Relaxed structures: R-3m Ti5Al2C3(0001) on Fm-3m Cu(100)

5 cells of Ti5Al2C3(0001) on 6 of Cu(100), with [10-10] along [011]; the film is strained by −1.1% and −4.8% in the plane and +1.7% along its normal. The learned potential PET-MAD placed the film on the substrate, for up to three pairs of terminations. DFT then relaxed up to 6 Å on each side of the interface, with the rest of the substrate held and the rest of the film rigid, and the same atoms of each slab alone.

The interface (10 Al, 15 C, 42 Cu and 25 Ti atoms), relaxed in r2SCAN+rVV10:
92
Lattice="-5.0479 0 0 -2.5239 -7.5718 0 0 0 40.32" pbc="T T F"
Cu -5.048 -5.049 6.804
Cu -2.524 -5.049 6.804
Cu -5.048 -2.525 6.804
Cu -2.524 -2.525 6.804
Cu -5.048 -0.001 6.804
Cu -2.524 -0.001 6.804
Cu -6.311 -6.311 8.522
Cu -3.787 -6.311 8.522
Cu -3.787 -3.787 8.522
Cu -1.263 -3.787 8.522
Cu -3.787 -1.263 8.522
Cu -1.263 -1.263 8.522
Cu -5.047 -7.571 10.299
Cu -2.523 -7.571 10.299
Cu -5.047 -5.047 10.299
Cu -2.523 -5.047 10.299
Cu -5.047 -2.523 10.299
Cu -2.523 -2.523 10.299
Cu -6.31 -6.31 12.053
Cu -3.786 -6.31 12.053
Cu -3.786 -3.786 12.053
Cu -1.262 -3.786 12.053
Cu -3.786 -1.262 12.053
Cu -1.262 -1.262 12.053
Cu -5.056 -5.046 13.823
Cu -2.513 -5.05 13.832
Cu -5.051 -2.522 13.824
Cu -2.518 -2.526 13.828
Cu -5.043 0.001 13.829
Cu -2.528 0 13.824
Cu -6.3 -6.312 15.617
Cu -3.793 -6.309 15.568
Cu -6.299 -3.784 15.617
Cu -3.791 -3.788 15.568
Cu -3.782 -1.266 15.59
Cu -1.26 -1.26 15.589
Cu -2.541 -7.538 17.361
Cu -5.004 -5.048 17.397
Cu -2.554 -5.049 17.356
Cu -2.539 -2.56 17.362
Cu -5.025 -2.488 17.382
Cu -2.502 -0.036 17.38
Ti -3.851 -6.55 19.554
Ti -6.371 -5.059 19.586
Ti -3.85 -3.566 19.553
Ti -1.325 -1.994 19.571
Ti -3.848 -0.553 19.568
C -5.547 -6.577 20.662
C -3.021 -5.055 20.683
C -5.548 -3.534 20.661
C -3.021 -2.037 20.676
C -0.497 -0.502 20.674
Ti -7.231 -6.572 21.976
Ti -4.71 -5.056 21.979
Ti -2.183 -3.539 21.976
Ti -4.708 -2.029 21.978
Ti -2.185 -0.51 21.978
C -3.871 -6.57 23.278
C -6.394 -5.056 23.281
C -3.872 -3.542 23.278
C -1.347 -2.027 23.279
C -3.871 -0.514 23.279
Ti -5.561 -6.569 24.384
Ti -3.037 -5.054 24.384
Ti -5.561 -3.54 24.384
Ti -3.037 -2.026 24.384
Ti -0.513 -0.511 24.384
Al -2.2 -6.567 26.688
Al -4.724 -5.053 26.688
Al -2.2 -3.539 26.688
Al -4.724 -2.025 26.688
Al -2.2 -0.51 26.688
Ti -5.556 -6.566 28.959
Ti -3.032 -5.052 28.959
Ti -5.556 -3.538 28.959
Ti -3.032 -2.023 28.959
Ti -0.508 -0.509 28.959
C -3.865 -6.567 30.127
C -6.389 -5.052 30.127
C -3.865 -3.538 30.127
C -1.341 -2.024 30.127
C -3.865 -0.509 30.127
Ti -7.223 -6.566 31.308
Ti -4.699 -5.052 31.308
Ti -2.175 -3.538 31.308
Ti -4.699 -2.023 31.308
Ti -2.175 -0.509 31.308
Al -5.517 -6.562 33.568
Al -2.993 -5.048 33.568
Al -5.517 -3.534 33.568
Al -2.993 -2.019 33.568
Al -0.469 -0.505 33.568

The strained slab of R-3m Ti5Al2C3(0001) alone (10 Al, 15 C and 25 Ti atoms), relaxed in r2SCAN+rVV10:
50
Lattice="-5.0479 0 0 -2.5239 -7.5718 0 0 0 28" pbc="T T F"
Ti -3.852 -6.571 7.028
Ti -6.376 -5.057 7.028
Ti -3.852 -3.542 7.028
Ti -1.328 -2.028 7.028
Ti -3.852 -0.514 7.028
C -5.542 -6.571 8.104
C -3.018 -5.056 8.104
C -5.542 -3.542 8.104
C -3.018 -2.028 8.104
C -0.494 -0.513 8.104
Ti -7.229 -6.572 9.43
Ti -4.705 -5.058 9.43
Ti -2.181 -3.543 9.43
Ti -4.705 -2.029 9.43
Ti -2.181 -0.515 9.43
C -3.87 -6.572 10.73
C -6.394 -5.058 10.73
C -3.87 -3.544 10.73
C -1.346 -2.029 10.73
C -3.87 -0.515 10.73
Ti -5.56 -6.571 11.835
Ti -3.036 -5.057 11.835
Ti -5.56 -3.542 11.835
Ti -3.036 -2.028 11.835
Ti -0.512 -0.514 11.835
Al -2.199 -6.57 14.139
Al -4.723 -5.056 14.139
Al -2.199 -3.541 14.139
Al -4.723 -2.027 14.139
Al -2.199 -0.512 14.139
Ti -5.554 -6.569 16.41
Ti -3.031 -5.055 16.41
Ti -5.555 -3.54 16.41
Ti -3.031 -2.026 16.41
Ti -0.507 -0.511 16.41
C -3.864 -6.569 17.578
C -6.388 -5.055 17.578
C -3.864 -3.54 17.578
C -1.34 -2.026 17.578
C -3.864 -0.512 17.578
Ti -7.222 -6.569 18.759
Ti -4.698 -5.055 18.759
Ti -2.174 -3.54 18.759
Ti -4.698 -2.026 18.759
Ti -2.174 -0.511 18.759
Al -5.516 -6.565 21.019
Al -2.992 -5.05 21.019
Al -5.516 -3.536 21.019
Al -2.992 -2.022 21.019
Al -0.468 -0.507 21.019

The interface (10 Al, 15 C, 42 Cu and 25 Ti atoms), relaxed in r2SCAN+rVV10:
92
Lattice="-5.0479 0 0 -2.5239 -7.5718 0 0 0 40.32" pbc="T T F"
Cu -5.048 -5.049 6.872
Cu -2.524 -5.049 6.872
Cu -5.048 -2.525 6.872
Cu -2.524 -2.525 6.872
Cu -5.048 -0.001 6.872
Cu -2.524 -0.001 6.872
Cu -6.311 -6.311 8.59
Cu -3.787 -6.311 8.59
Cu -3.787 -3.787 8.59
Cu -1.263 -3.787 8.59
Cu -3.787 -1.263 8.59
Cu -1.263 -1.263 8.59
Cu -5.047 -7.571 10.368
Cu -2.523 -7.571 10.368
Cu -5.047 -5.047 10.368
Cu -2.523 -5.047 10.368
Cu -5.047 -2.523 10.368
Cu -2.523 -2.523 10.368
Cu -6.31 -6.31 12.122
Cu -3.786 -6.31 12.122
Cu -3.786 -3.786 12.122
Cu -1.262 -3.786 12.122
Cu -3.786 -1.262 12.122
Cu -1.262 -1.262 12.122
Cu -5.054 -7.57 13.902
Cu -5.052 -5.05 13.912
Cu -2.525 -5.045 13.893
Cu -5.053 -2.529 13.909
Cu -2.529 -2.521 13.895
Cu -0.004 -0.002 13.897
Cu -6.333 -6.297 15.682
Cu -3.78 -6.325 15.666
Cu -3.774 -3.784 15.669
Cu -1.286 -3.788 15.693
Cu -1.276 -1.279 15.676
Cu -3.795 -1.247 15.669
Cu -5.023 -5.032 17.444
Cu -5.064 -7.506 17.465
Cu -2.562 -5.078 17.501
Cu -5.033 -2.564 17.451
Cu -2.566 -2.467 17.497
Cu -0.026 -0.071 17.477
Al -3.715 -6.638 19.435
Al -3.709 -3.739 19.411
Al -6.239 -5.302 19.522
Al -1.192 -2.092 19.506
Al -3.717 -0.818 19.451
Ti -5.39 -3.71 21.749
Ti -5.389 -6.757 21.752
Ti -2.869 -5.221 21.754
Ti -2.868 -2.209 21.753
Ti -0.34 -0.668 21.753
C -7.082 -6.736 22.863
C -4.563 -5.227 22.858
C -2.034 -3.712 22.863
C -4.562 -2.194 22.859
C -2.034 -0.687 22.862
Ti -3.723 -6.739 24.164
Ti -6.247 -5.226 24.163
Ti -3.724 -3.712 24.164
Ti -1.199 -2.197 24.163
Ti -3.723 -0.684 24.164
C -5.41 -6.741 25.464
C -2.886 -5.227 25.464
C -5.41 -3.712 25.464
C -2.886 -2.198 25.464
C -0.363 -0.684 25.464
Ti -7.102 -6.742 26.58
Ti -4.578 -5.228 26.58
Ti -2.054 -3.713 26.58
Ti -4.578 -2.199 26.58
Ti -2.054 -0.685 26.58
Al -3.741 -6.741 28.884
Al -6.265 -5.227 28.884
Al -3.741 -3.712 28.884
Al -1.217 -2.198 28.884
Al -3.741 -0.683 28.884
Ti -7.096 -6.741 31.159
Ti -4.572 -5.227 31.159
Ti -2.049 -3.713 31.159
Ti -4.572 -2.198 31.159
Ti -2.049 -0.684 31.159
C -5.405 -6.742 32.326
C -2.881 -5.228 32.326
C -5.405 -3.714 32.326
C -2.881 -2.199 32.326
C -0.357 -0.685 32.326
Ti -3.718 -6.743 33.509
Ti -6.242 -5.228 33.509
Ti -3.718 -3.714 33.509
Ti -1.194 -2.2 33.509
Ti -3.718 -0.685 33.509

The strained slab of R-3m Ti5Al2C3(0001) alone (10 Al, 15 C and 25 Ti atoms), relaxed in r2SCAN+rVV10:
50
Lattice="-5.0479 0 0 -2.5239 -7.5718 0 0 0 28" pbc="T T F"
Al -3.711 -6.747 6.992
Al -6.235 -5.232 6.991
Al -3.711 -3.718 6.992
Al -1.187 -2.204 6.992
Al -3.711 -0.69 6.992
Ti -5.417 -6.741 9.263
Ti -2.893 -5.227 9.263
Ti -5.417 -3.712 9.263
Ti -2.893 -2.198 9.263
Ti -0.369 -0.684 9.263
C -7.107 -6.742 10.378
C -4.583 -5.227 10.378
C -2.059 -3.713 10.378
C -4.583 -2.199 10.378
C -2.059 -0.684 10.378
Ti -3.747 -6.742 11.675
Ti -6.271 -5.228 11.675
Ti -3.747 -3.714 11.675
Ti -1.223 -2.199 11.675
Ti -3.747 -0.685 11.675
C -5.435 -6.743 12.976
C -2.911 -5.229 12.976
C -5.435 -3.715 12.976
C -2.911 -2.2 12.976
C -0.387 -0.686 12.976
Ti -7.126 -6.744 14.093
Ti -4.603 -5.23 14.093
Ti -2.079 -3.715 14.093
Ti -4.603 -2.201 14.093
Ti -2.079 -0.687 14.093
Al -3.766 -6.743 16.397
Al -6.29 -5.229 16.397
Al -3.766 -3.714 16.397
Al -1.242 -2.2 16.397
Al -3.766 -0.686 16.397
Ti -7.121 -6.743 18.671
Ti -4.597 -5.229 18.671
Ti -2.073 -3.715 18.671
Ti -4.597 -2.2 18.671
Ti -2.073 -0.686 18.671
C -5.429 -6.745 19.839
C -2.905 -5.23 19.839
C -5.429 -3.716 19.839
C -2.905 -2.201 19.839
C -0.381 -0.687 19.839
Ti -3.742 -6.745 21.022
Ti -6.266 -5.23 21.022
Ti -3.742 -3.716 21.022
Ti -1.218 -2.202 21.022
Ti -3.742 -0.687 21.022

The interface (10 Al, 15 C, 42 Cu and 25 Ti atoms), relaxed in r2SCAN+rVV10:
92
Lattice="-5.0479 0 0 -2.5239 -7.5718 0 0 0 40.32" pbc="T T F"
Cu -5.048 -5.049 6.88
Cu -2.524 -5.049 6.88
Cu -5.048 -2.525 6.88
Cu -2.524 -2.525 6.88
Cu -5.048 -0.001 6.88
Cu -2.524 -0.001 6.88
Cu -6.311 -6.311 8.598
Cu -3.787 -6.311 8.598
Cu -3.787 -3.787 8.598
Cu -1.263 -3.787 8.598
Cu -3.787 -1.263 8.598
Cu -1.263 -1.263 8.598
Cu -5.047 -7.571 10.376
Cu -2.523 -7.571 10.376
Cu -5.047 -5.047 10.376
Cu -2.523 -5.047 10.376
Cu -5.047 -2.523 10.376
Cu -2.523 -2.523 10.376
Cu -6.31 -6.31 12.13
Cu -3.786 -6.31 12.13
Cu -3.786 -3.786 12.13
Cu -1.262 -3.786 12.13
Cu -3.786 -1.262 12.13
Cu -1.262 -1.262 12.13
Cu -7.567 -7.567 13.92
Cu -5.046 -5.05 13.902
Cu -2.519 -5.047 13.92
Cu -5.043 -2.52 13.908
Cu -2.517 -2.526 13.908
Cu -2.52 -0.004 13.903
Cu -6.284 -6.312 15.704
Cu -3.799 -6.308 15.679
Cu -6.287 -3.801 15.689
Cu -3.787 -3.769 15.678
Cu -1.257 -1.275 15.68
Cu -3.768 -1.248 15.691
Cu -2.545 -7.541 17.457
Cu -2.542 -5.078 17.455
Cu -5.008 -5.001 17.511
Cu -2.496 -2.598 17.485
Cu -5.028 -2.454 17.483
Cu -2.481 -0.044 17.514
Al -3.865 -6.288 19.421
Al -1.335 -1.621 19.45
Al -6.385 -4.664 19.52
Al -3.861 -3.374 19.457
Al -3.862 -0.309 19.529
Ti -2.183 -6.28 21.743
Ti -4.704 -4.778 21.748
Ti -2.185 -3.235 21.746
Ti -4.709 -1.756 21.747
Ti -2.179 -0.216 21.748
C -5.54 -6.284 22.926
C -3.012 -4.767 22.92
C -5.54 -3.26 22.925
C -3.016 -1.736 22.926
C -0.488 -0.228 22.92
Ti -3.846 -6.285 24.091
Ti -6.374 -4.771 24.091
Ti -3.849 -3.258 24.092
Ti -1.324 -1.741 24.092
Ti -3.85 -0.228 24.091
Al -2.141 -6.288 26.39
Al -4.665 -4.774 26.39
Al -2.141 -3.259 26.39
Al -4.665 -1.745 26.39
Al -2.141 -0.23 26.39
Ti -3.829 -6.288 28.694
Ti -6.353 -4.773 28.694
Ti -3.829 -3.259 28.694
Ti -1.305 -1.745 28.694
Ti -3.829 -0.23 28.694
C -5.522 -6.288 29.808
C -2.998 -4.773 29.808
C -5.522 -3.259 29.808
C -2.998 -1.745 29.808
C -0.474 -0.23 29.808
Ti -2.164 -6.286 31.108
Ti -4.688 -4.772 31.108
Ti -2.164 -3.257 31.108
Ti -4.688 -1.743 31.108
Ti -2.164 -0.229 31.108
C -3.853 -6.289 32.442
C -6.377 -4.775 32.442
C -3.853 -3.261 32.442
C -1.329 -1.746 32.442
C -3.853 -0.232 32.442
Ti -5.548 -6.288 33.549
Ti -3.024 -4.774 33.549
Ti -5.548 -3.26 33.549
Ti -3.024 -1.745 33.549
Ti -0.5 -0.231 33.549

The strained slab of R-3m Ti5Al2C3(0001) alone (10 Al, 15 C and 25 Ti atoms), relaxed in r2SCAN+rVV10:
50
Lattice="-5.0479 0 0 -2.5239 -7.5718 0 0 0 28" pbc="T T F"
Al -3.867 -6.277 6.974
Al -6.391 -4.763 6.974
Al -3.867 -3.249 6.974
Al -1.343 -1.734 6.974
Al -3.867 -0.22 6.974
Ti -2.164 -6.279 9.223
Ti -4.688 -4.764 9.223
Ti -2.164 -3.25 9.223
Ti -4.688 -1.735 9.223
Ti -2.164 -0.221 9.223
C -5.523 -6.279 10.406
C -3 -4.765 10.406
C -5.524 -3.251 10.406
C -3 -1.736 10.406
C -0.476 -0.222 10.406
Ti -3.835 -6.28 11.565
Ti -6.359 -4.766 11.565
Ti -3.835 -3.252 11.565
Ti -1.311 -1.737 11.565
Ti -3.835 -0.223 11.565
Al -2.134 -6.28 13.861
Al -4.658 -4.765 13.861
Al -2.134 -3.251 13.861
Al -4.658 -1.737 13.861
Al -2.134 -0.222 13.861
Ti -3.823 -6.28 16.165
Ti -6.347 -4.765 16.165
Ti -3.823 -3.251 16.165
Ti -1.299 -1.736 16.165
Ti -3.823 -0.222 16.165
C -5.515 -6.28 17.279
C -2.991 -4.765 17.279
C -5.515 -3.251 17.279
C -2.991 -1.737 17.279
C -0.468 -0.222 17.279
Ti -2.157 -6.278 18.579
Ti -4.681 -4.764 18.579
Ti -2.157 -3.249 18.579
Ti -4.681 -1.735 18.579
Ti -2.157 -0.22 18.579
C -3.847 -6.281 19.913
C -6.37 -4.767 19.913
C -3.847 -3.253 19.913
C -1.323 -1.738 19.913
C -3.847 -0.224 19.913
Ti -5.541 -6.28 21.02
Ti -3.017 -4.766 21.02
Ti -5.541 -3.252 21.02
Ti -3.017 -1.737 21.02
Ti -0.493 -0.223 21.02
